Relaxed structures: Zn(0001) on Y2Si2O7(110) (thortveitite structure)

The metal film is strained to fit the substrate, and the learned potential PET-MAD placed it. DFT then relaxed the substrate's upper half and the film's two nearest planes, with the rest of the film rigid.

The interface (28 O, 8 Si, 8 Y and 36 Zn atoms), relaxed in r2SCAN+rVV10:
80
Lattice="4.0176 5.6046 0 -5.4163 5.6046 0 0 0 30.4256" pbc="T T F"
O 0.268 0.73 5.5
O -0.432 6.335 5.5
O -2.923 3.027 5.726
O 1.794 3.027 5.726
Y -1.95 4.925 6.073
Y 2.767 4.925 6.073
Si 1.117 1.747 6.428
Si 0.417 7.352 6.428
O -3.179 6.352 7.148
O 1.538 6.352 7.148
O 0.198 2.3 7.691
O -0.501 7.905 7.691
O -1.296 4.511 8.093
O -1.996 10.116 8.093
Si -0.427 3.315 8.805
Si -1.126 8.92 8.805
Y -2.785 5.907 9.303
Y 1.932 5.907 9.303
O -1.376 2.366 9.723
O 0.745 4.018 9.692
O -2.075 7.97 9.723
O 0.046 9.622 9.692
O -4.234 6.635 10.816
O 0.54 6.608 10.887
O -1.669 5.05 11.076
O 3.06 4.993 11.062
Y -2.83 3.113 11.377
Y 1.86 3.099 11.383
Si -5.16 5.75 11.825
Si -0.422 5.727 11.867
O 0.378 4.531 12.647
O -4.256 4.665 12.648
O -0.365 1.331 12.779
O -0.971 6.924 12.864
O -2.391 2.776 13.545
O -3.128 8.244 13.55
Si -1.296 1.673 14.09
Si -1.859 7.397 14.158
Y 1.08 4.071 14.707
Y -3.509 4.265 14.676
O 2.079 5.939 14.666
O -2.288 6.067 14.972
O -1.07 8.461 15.085
O -0.407 2.481 15.175
Zn -0.807 1.937 17.202
Zn -1.953 6.191 17.211
Zn -1.22 8.693 17.292
Zn 2.449 5.046 17.712
Zn 0.618 6.879 17.686
Zn 1.72 2.507 17.801
Zn -2.67 3.731 17.812
Zn -0.124 4.412 17.835
Zn -4.479 5.626 17.751
Zn 0.587 1.468 20.074
Zn -1.21 3.325 20.077
Zn 1.339 3.96 20.124
Zn -3.011 5.216 20.08
Zn -0.481 5.844 20.115
Zn 2.076 6.459 20.089
Zn -2.265 7.69 20.1
Zn 0.247 8.314 20.07
Zn -1.542 10.175 20.071
Zn -0.865 1.881 22.469
Zn 1.678 2.503 22.469
Zn -2.67 3.749 22.469
Zn -0.127 4.371 22.469
Zn 2.415 4.994 22.469
Zn -4.476 5.617 22.469
Zn -1.933 6.24 22.469
Zn 0.61 6.862 22.469
Zn -1.195 8.731 22.469
Zn 0.585 1.465 24.839
Zn -1.221 3.334 24.839
Zn 1.322 3.956 24.839
Zn -3.026 5.202 24.839
Zn -0.483 5.824 24.839
Zn 2.059 6.447 24.839
Zn -2.289 7.693 24.839
Zn 0.254 8.315 24.839
Zn -1.551 10.184 24.839

The substrate's slab alone (28 O, 8 Si and 8 Y atoms), relaxed in r2SCAN+rVV10:
44
Lattice="4.0176 5.6046 0 -5.4163 5.6046 0 0 0 30.4256" pbc="T T F"
O 0.268 0.73 5.5
O -0.432 6.335 5.5
O -2.923 3.027 5.726
O 1.794 3.027 5.726
Y -1.95 4.925 6.073
Y 2.767 4.925 6.073
Si 1.117 1.747 6.428
Si 0.417 7.352 6.428
O -3.179 6.352 7.148
O 1.538 6.352 7.148
O 0.198 2.3 7.691
O -0.501 7.905 7.691
O -1.296 4.511 8.093
O -1.996 10.116 8.093
Si -0.427 3.315 8.805
Si -1.126 8.92 8.805
Y -2.785 5.907 9.303
Y 1.932 5.907 9.303
O -1.376 2.366 9.723
O 0.745 4.018 9.692
O -2.075 7.97 9.723
O 0.046 9.622 9.692
O -4.221 6.633 10.86
O 0.496 6.633 10.86
O -1.667 5.043 11.071
O 3.05 5.043 11.071
Y -2.814 3.099 11.366
Y 1.903 3.099 11.366
Si -5.145 5.734 11.861
Si -0.428 5.734 11.861
O -4.269 4.55 12.581
O 0.448 4.55 12.581
O -0.267 1.223 12.953
O -0.967 6.828 12.953
O -2.357 2.7 13.512
O -3.056 8.304 13.512
Si -1.207 1.729 14.223
Si -1.907 7.333 14.223
Y -3.566 4.149 14.583
Y 1.151 4.149 14.583
O -2.554 6.028 14.91
O 2.163 6.028 14.91
O -0.381 2.751 15.164
O -1.08 8.355 15.164

The strained film alone (36 Zn atoms), relaxed in r2SCAN+rVV10:
36
Lattice="4.0176 5.6046 0 -5.4163 5.6046 0 0 0 30.4256" pbc="T T F"
Zn -0.916 2.301 17.323
Zn 1.627 2.924 17.323
Zn -2.722 4.17 17.323
Zn -0.179 4.792 17.323
Zn 2.364 5.415 17.323
Zn -4.527 6.038 17.323
Zn -1.984 6.661 17.323
Zn 0.559 7.283 17.323
Zn -1.247 9.151 17.323
Zn 0.536 1.89 19.764
Zn -1.269 3.758 19.764
Zn 1.273 4.381 19.764
Zn -3.075 5.627 19.764
Zn -0.532 6.249 19.764
Zn 2.011 6.872 19.764
Zn -2.337 8.118 19.764
Zn 0.205 8.74 19.764
Zn -1.6 10.609 19.764
Zn -0.915 2.308 22.139
Zn 1.627 2.931 22.139
Zn -2.721 4.176 22.139
Zn -0.178 4.799 22.139
Zn 2.365 5.422 22.139
Zn -4.526 6.045 22.139
Zn -1.983 6.667 22.139
Zn 0.559 7.29 22.139
Zn -1.246 9.158 22.139
Zn 0.534 1.893 24.509
Zn -1.271 3.761 24.509
Zn 1.271 4.384 24.509
Zn -3.077 5.63 24.509
Zn -0.534 6.252 24.509
Zn 2.009 6.875 24.509
Zn -2.339 8.12 24.509
Zn 0.203 8.743 24.509
Zn -1.602 10.611 24.509
